Relaxed point defects in LuSc3S8Ag4 (Pm)

Each is one defect in a periodic cell, named by the atoms that it adds and removes. Nearby atoms may have rearranged, and its site needn't be the most stable one. Unless it was free, the lattice is the bulk crystal's, which may come from another functional.

Sc in place of one S atom (Ag16Lu4S31Sc13, charge -1), loosely relaxed in r2SCAN:
64
Lattice="-0.0029 7.6907 -6.5881 -0.0029 -7.6907 -6.5881 -12.8844 0 -0.0055" pbc="T T T"
Ag -7.631 0.092 -12.714
S -3.001 0.014 -11.939
S -5.937 1.977 -11.354
S -6.046 -1.909 -11.302
S -9.483 0.069 -11.123
Ag -1.192 0.502 -10.259
Sc -8.064 1.998 -10.061
Sc -8.22 -1.89 -9.983
Sc -4.829 0.008 -10.016
Ag -12.072 -1.579 -9.433
S -3.699 -1.932 -8.677
S -7.091 0.116 -8.679
S -7.021 -3.791 -8.638
S -3.707 1.915 -8.58
Ag -10.497 1.936 -8.53
S -7.083 3.761 -8.437
S -10.035 -5.729 -7.966
S -0.645 -3.803 -7.952
S -10.079 -1.891 -7.978
S -0.638 0.022 -7.914
S -0.595 3.821 -7.945
S -10.094 5.802 -7.944
Ag -5.561 -5.616 -7.212
Ag -5.058 6.674 -6.87
Ag -5.23 -2.35 -6.786
Ag -5.224 0.625 -6.839
Sc -1.863 -5.726 -6.655
Sc -1.93 -1.91 -6.707
Sc -1.912 1.929 -6.701
Sc -1.856 5.79 -6.728
Lu -11.236 -7.613 -6.573
Lu -11.227 -3.855 -6.552
Sc -8.062 1.994 -6.648
Ag -5.39 3.717 -6.581
Ag -7.748 -1.089 -6.535
Lu -11.276 -0.053 -6.435
Lu -11.241 3.944 -6.433
Ag -7.694 -3.903 -6.238
S -3.042 -3.816 -5.359
S -3.037 0.013 -5.359
S -3.025 3.868 -5.404
S -12.564 -5.727 -5.21
S -12.598 -1.939 -5.226
S -12.567 1.956 -5.216
S -12.579 5.824 -5.233
S -9.082 3.77 -4.951
S -9.181 0.134 -4.831
S -6.081 1.881 -4.71
S -9.452 -3.804 -4.509
S -6.016 -1.922 -4.444
Ag -1.035 -0.002 -3.822
Ag -1.142 4.052 -3.77
Ag -1.231 -4.186 -3.704
Sc -4.83 3.81 -3.423
Sc -4.825 -3.825 -3.315
Sc -4.787 0.011 -3.312
Sc -8.187 1.972 -3.315
Sc -8.203 -1.928 -3.174
Ag -12.094 -2.104 -2.811
Ag -12.039 2.035 -2.813
S -3.59 -1.938 -2.072
S -3.582 1.973 -2.095
S -7.001 0.045 -1.919
S -0.648 0.04 -1.38

Sc in place of one S atom (Ag16Lu4S31Sc13, charge -3, atomic moments summing to 1.3 μB), loosely relaxed in r2SCAN:
64
Lattice="-0.0029 7.6907 -6.5881 -0.0029 -7.6907 -6.5881 -12.8844 0 -0.0055" pbc="T T T"
Lu -11.091 0.003 -13.153
Ag -7.098 0.029 -12.561
S -2.759 -0.029 -11.939
S -9.198 0.017 -11.182
Sc -7.81 -2.103 -10.298
Sc -4.646 -0.066 -10.203
Sc -7.79 2.146 -10.236
Ag -11.841 -0.195 -9.789
Ag -1.705 0.593 -9.795
S -6.773 -0.011 -9.117
Ag -10.964 2.183 -8.747
S -6.894 -3.807 -8.594
S -3.709 -1.938 -8.528
Sc -9.134 0.008 -8.531
S -3.683 1.886 -8.5
S -6.854 3.77 -8.537
S -10.452 -1.958 -8.018
S -0.589 -3.817 -7.883
S -9.909 -5.692 -7.799
S -0.492 3.713 -7.841
S -0.621 -0.051 -7.668
S -9.885 5.664 -7.736
Ag -5.487 -5.481 -7.295
Ag -5.491 5.572 -7.331
Ag -5.861 1.649 -7.055
Ag -8.746 2.414 -7.093
Ag -5.608 -1.326 -6.913
Ag -8.178 -2.484 -6.786
Sc -1.714 -5.756 -6.65
Sc -1.912 -1.951 -6.61
Sc -1.895 1.838 -6.578
Sc -1.71 5.703 -6.631
Lu -11.217 -3.862 -6.42
Lu -11.21 3.914 -6.271
Lu -11.191 -0.037 -6.204
Ag -7.876 0.097 -5.853
S -3.026 -0.041 -5.28
S -2.85 3.835 -5.273
S -12.441 -5.85 -5.205
S -2.797 -3.894 -5.212
S -12.525 1.942 -5.07
S -12.463 5.847 -5.125
S -12.544 -1.99 -5.049
S -5.624 -5.655 -4.872
S -5.635 5.617 -4.902
S -9.184 -3.714 -4.67
S -9.136 3.675 -4.704
S -5.897 -1.934 -4.464
S -5.939 1.837 -4.54
S -9.577 -0.032 -4.019
Ag -1.03 -0.037 -3.79
Ag -0.812 -4.262 -3.672
Ag -0.969 4.214 -3.68
Sc -4.639 3.756 -3.363
Sc -4.582 -3.8 -3.335
Sc -4.687 -0.035 -3.269
Sc -8.119 -1.915 -3.145
Sc -8.129 1.91 -3.147
Ag -11.867 -2.143 -2.647
Ag -11.962 2.064 -2.64
S -3.389 -1.924 -2.027
S -3.434 1.887 -2.048
S -6.866 -0.005 -1.844
S -0.469 -0.037 -1.37

Sc in place of one S atom (Ag16Lu4S31Sc13, charge +2, atomic moments summing to 0.7 μB), loosely relaxed in r2SCAN:
64
Lattice="-0.0029 7.6907 -6.5881 -0.0029 -7.6907 -6.5881 -12.8844 0 -0.0055" pbc="T T T"
Ag -7.515 -0.221 -12.811
S -2.851 0.179 -11.889
S -12.546 -1.624 -11.676
S -5.949 -1.716 -11.215
S -5.919 2.1 -11.19
S -9.24 0.173 -11.074
Ag -11.227 2.065 -10.562
Sc -0.772 0.441 -10.472
Sc -4.725 -3.643 -10.029
Ag -1.558 -2.616 -10.047
Sc -4.691 0.198 -9.942
Sc -8.152 -1.779 -9.775
Sc -8.097 2.083 -9.711
Ag -11.61 -2.311 -9.474
S -3.412 2.078 -8.75
S -6.878 -3.713 -8.574
S -3.562 -1.746 -8.638
S -6.866 0.143 -8.502
S -6.844 4.024 -8.526
S -10.101 2.129 -8.059
S -0.506 0.122 -7.992
S -0.525 4.066 -8
S -10.005 -5.583 -7.88
S -0.503 -3.751 -7.904
S -9.939 5.932 -7.888
S -9.88 -1.795 -7.824
Ag -5.663 -1.911 -7.103
Ag -5.434 -6.007 -6.963
Ag -5.207 2.033 -7.047
Ag -5.325 5.654 -7.005
Sc -1.717 2.101 -6.753
Sc -1.998 -5.509 -6.739
Sc -1.79 -1.748 -6.658
Sc -1.806 5.904 -6.735
Lu -11.101 0.204 -6.569
Lu -10.991 -7.536 -6.473
Lu -11.116 -3.639 -6.468
Lu -11.158 4.012 -6.536
Ag -7.551 -4.126 -6.232
Ag -7.545 3.791 -6.176
Ag -7.461 0.322 -6.118
S -2.911 3.982 -5.377
S -2.897 -3.615 -5.324
S -2.863 0.203 -5.344
S -12.49 -1.715 -5.22
S -12.469 2.111 -5.222
S -5.943 -1.786 -4.656
S -5.969 2.094 -4.672
S -9.274 -3.721 -4.497
S -9.331 0.152 -4.505
S -9.34 4.025 -4.505
Ag -0.694 -4.362 -4.236
Ag -1.285 -0.605 -3.458
Sc -4.706 0.13 -3.482
Sc -4.644 -3.674 -3.398
Ag -1.39 2.261 -3.388
Sc -8.108 -1.757 -3.227
Sc -8.187 2.096 -3.235
Ag -11.612 1.128 -3.035
Ag -11.776 -2.249 -2.912
S -3.507 -1.718 -2.091
S -3.644 2.096 -2.081
S -6.884 0.172 -2.002
S -0.47 0.287 -1.161

Sc in place of one S atom (Ag16Lu4S31Sc13, charge -4, atomic moments summing to 0.6 μB), loosely relaxed in r2SCAN:
64
Lattice="-0.0029 7.6907 -6.5881 -0.0029 -7.6907 -6.5881 -12.8844 0 -0.0055" pbc="T T T"
Lu -11.08 0.019 -13.152
Ag -7.073 0.03 -12.586
S -2.738 -0.014 -11.909
S -9.17 0.017 -11.222
Sc -7.756 -2.066 -10.324
Sc -4.666 -0.069 -10.208
Sc -7.786 2.137 -10.249
Ag -0.822 3.357 -10.232
Ag -11.847 -0.158 -9.849
Ag -1.707 0.556 -9.742
S -6.79 0.009 -9.121
Ag -11.004 2.16 -8.715
S -6.879 -3.803 -8.608
Sc -9.163 -0.027 -8.568
S -3.707 -1.94 -8.526
S -3.689 1.881 -8.479
S -6.874 3.759 -8.534
S -10.497 -1.94 -8.004
S -0.597 -3.798 -7.875
S -9.899 -5.67 -7.805
S -0.502 3.717 -7.83
S -9.891 5.665 -7.739
S -0.604 -0.059 -7.612
Ag -5.506 5.574 -7.355
Ag -5.467 -5.463 -7.299
Ag -5.913 1.638 -7.061
Ag -8.803 2.345 -7.063
Ag -5.621 -1.337 -6.924
Ag -8.201 -2.491 -6.827
Sc -1.715 -5.763 -6.663
Sc -1.924 -1.951 -6.599
Sc -1.897 1.842 -6.58
Sc -1.683 5.713 -6.624
Lu -11.215 -3.858 -6.414
Lu -11.216 3.92 -6.269
Lu -11.171 0.012 -6.164
Ag -7.892 0.049 -5.848
S -12.446 -5.826 -5.26
S -3.031 -0.035 -5.276
S -2.826 3.836 -5.256
S -2.785 -3.898 -5.192
S -12.452 5.861 -5.135
S -12.532 -1.977 -5.042
S -12.534 1.962 -5.043
S -5.615 -5.66 -4.882
S -5.594 5.605 -4.923
S -9.181 -3.711 -4.679
S -9.146 3.717 -4.689
S -5.882 -1.943 -4.461
S -5.927 1.838 -4.543
S -9.579 -0.027 -3.992
Ag -1.035 -0.047 -3.792
Ag -0.956 4.257 -3.665
Sc -4.624 3.756 -3.373
Sc -4.582 -3.813 -3.318
Sc -4.683 -0.05 -3.268
Sc -8.108 -1.925 -3.154
Sc -8.128 1.935 -3.182
Ag -11.867 -2.205 -2.65
Ag -11.972 2.076 -2.615
S -3.425 1.88 -2.061
S -3.385 -1.928 -2.023
S -6.866 0.01 -1.863
S -0.458 -0.037 -1.38

Sc in place of one Ag atom (Ag15Lu4S32Sc13, charge +2), loosely relaxed in r2SCAN:
64
Lattice="-0.0029 7.6907 -6.5881 -0.0029 -7.6907 -6.5881 -12.8844 0 -0.0055" pbc="T T T"
Lu -11.129 -0.007 -13.105
S -2.906 0.015 -11.964
S -5.961 -1.891 -11.174
S -9.275 -0.001 -11.077
S -5.955 1.919 -11.129
Ag -0.993 -0.021 -10.364
Sc -4.577 -0.062 -10.038
Sc -8.192 -1.958 -9.803
Sc -8.222 1.928 -9.807
Ag -11.842 -1.974 -9.412
Ag -11.84 1.919 -9.417
S -6.893 -3.857 -8.604
S -3.563 -1.963 -8.637
S -3.587 1.917 -8.613
S -6.768 0.109 -8.404
S -6.771 3.733 -8.396
S -0.532 -3.822 -7.968
S -9.942 -5.773 -7.906
S -9.904 -1.909 -7.862
S -0.552 0.01 -7.941
S -9.908 1.916 -7.88
S -0.549 3.834 -7.94
S -9.905 5.743 -7.87
Sc -5.57 1.921 -7.153
Ag -5.335 -2.478 -6.936
Ag -5.324 6.328 -6.936
Ag -5.138 -5.765 -6.847
Sc -1.742 -5.763 -6.711
Sc -1.802 -1.898 -6.689
Sc -1.802 5.749 -6.689
Sc -1.727 1.925 -6.62
Lu -11.124 -3.848 -6.515
Lu -11.139 0.014 -6.518
Lu -11.131 3.82 -6.526
Ag -7.61 -7.313 -6.273
Ag -7.618 -4.24 -6.281
Ag -7.532 -0.497 -6.142
Ag -7.512 4.319 -6.122
S -2.905 -3.855 -5.374
S -3.019 0.023 -5.433
S -3.024 3.826 -5.438
S -12.468 -5.77 -5.227
S -12.495 -1.921 -5.222
S -12.471 1.925 -5.179
S -12.491 5.755 -5.224
S -6.006 1.922 -4.705
S -5.959 -1.958 -4.584
S -9.271 -3.836 -4.492
S -9.328 -0.026 -4.501
S -9.331 3.88 -4.5
Ag -0.995 -3.835 -3.773
Ag -1.112 -0.007 -3.814
Ag -1.12 3.853 -3.815
Sc -4.579 -3.795 -3.451
Sc -4.657 -0.004 -3.396
Sc -4.657 3.836 -3.397
Sc -8.205 1.927 -3.254
Sc -8.188 -1.876 -3.216
Ag -11.849 -1.877 -2.819
Ag -11.981 1.926 -2.746
S -3.558 -1.896 -2.053
S -3.521 1.918 -2.096
S -6.889 0.016 -2.014
S -0.53 -0.021 -1.378

Sc in place of one Ag atom (Ag15Lu4S32Sc13, charge +1, atomic moments summing to 0.7 μB), relaxed in r2SCAN:
64
Lattice="-0.0029 7.6907 -6.5881 -0.0029 -7.6907 -6.5881 -12.8844 0 -0.0055" pbc="T T T"
Lu -11.119 -0.035 -13.111
S -2.9 0.015 -11.947
S -5.939 -1.889 -11.192
S -9.298 0.019 -11.106
S -5.929 1.922 -11.143
Ag -0.993 -0.002 -10.345
Sc -4.593 -0.054 -10.005
Sc -8.152 -1.851 -9.796
Sc -8.148 1.926 -9.75
Ag -11.843 -1.96 -9.419
Ag -11.804 1.923 -9.435
S -6.903 -3.855 -8.614
S -3.552 -1.968 -8.632
S -3.604 1.92 -8.587
S -6.784 0.054 -8.423
S -6.784 3.793 -8.418
S -0.53 -3.824 -7.959
S -9.955 -5.781 -7.924
S -9.906 -1.909 -7.872
S -0.54 0.019 -7.926
S -0.542 3.831 -7.927
S -9.911 5.733 -7.881
S -9.914 1.913 -7.846
Sc -5.639 1.922 -7.181
Ag -5.344 -2.499 -6.957
Ag -5.163 -5.754 -6.878
Ag -5.321 6.367 -6.947
Sc -1.748 -5.763 -6.705
Sc -1.8 -1.894 -6.685
Sc -1.805 5.746 -6.683
Sc -1.752 1.926 -6.625
Lu -11.108 -3.85 -6.51
Lu -11.116 -0.002 -6.492
Lu -11.117 3.826 -6.495
Ag -7.616 -7.311 -6.277
Ag -7.631 -4.227 -6.291
Ag -7.569 -0.573 -6.168
Ag -7.541 4.394 -6.148
S -2.897 -3.853 -5.361
S -3.018 0.021 -5.425
S -3.021 3.829 -5.425
S -12.466 -5.779 -5.239
S -12.498 -1.928 -5.224
S -12.477 1.919 -5.184
S -12.499 5.758 -5.222
S -5.993 1.923 -4.704
S -5.935 -1.955 -4.605
S -9.288 -3.86 -4.516
S -9.312 -0.049 -4.49
S -9.315 3.904 -4.49
Ag -0.994 -3.851 -3.758
Ag -1.112 -0.023 -3.807
Ag -1.116 3.867 -3.805
Sc -4.592 -3.799 -3.419
Sc -4.675 -0.004 -3.391
Sc -4.674 3.84 -3.393
Sc -8.199 1.927 -3.277
Sc -8.143 -1.98 -3.208
Ag -11.847 -1.893 -2.832
Ag -11.992 1.921 -2.755
S -3.521 1.92 -2.098
S -3.55 -1.885 -2.047
S -6.899 0.015 -2.02
S -0.532 -0.024 -1.371
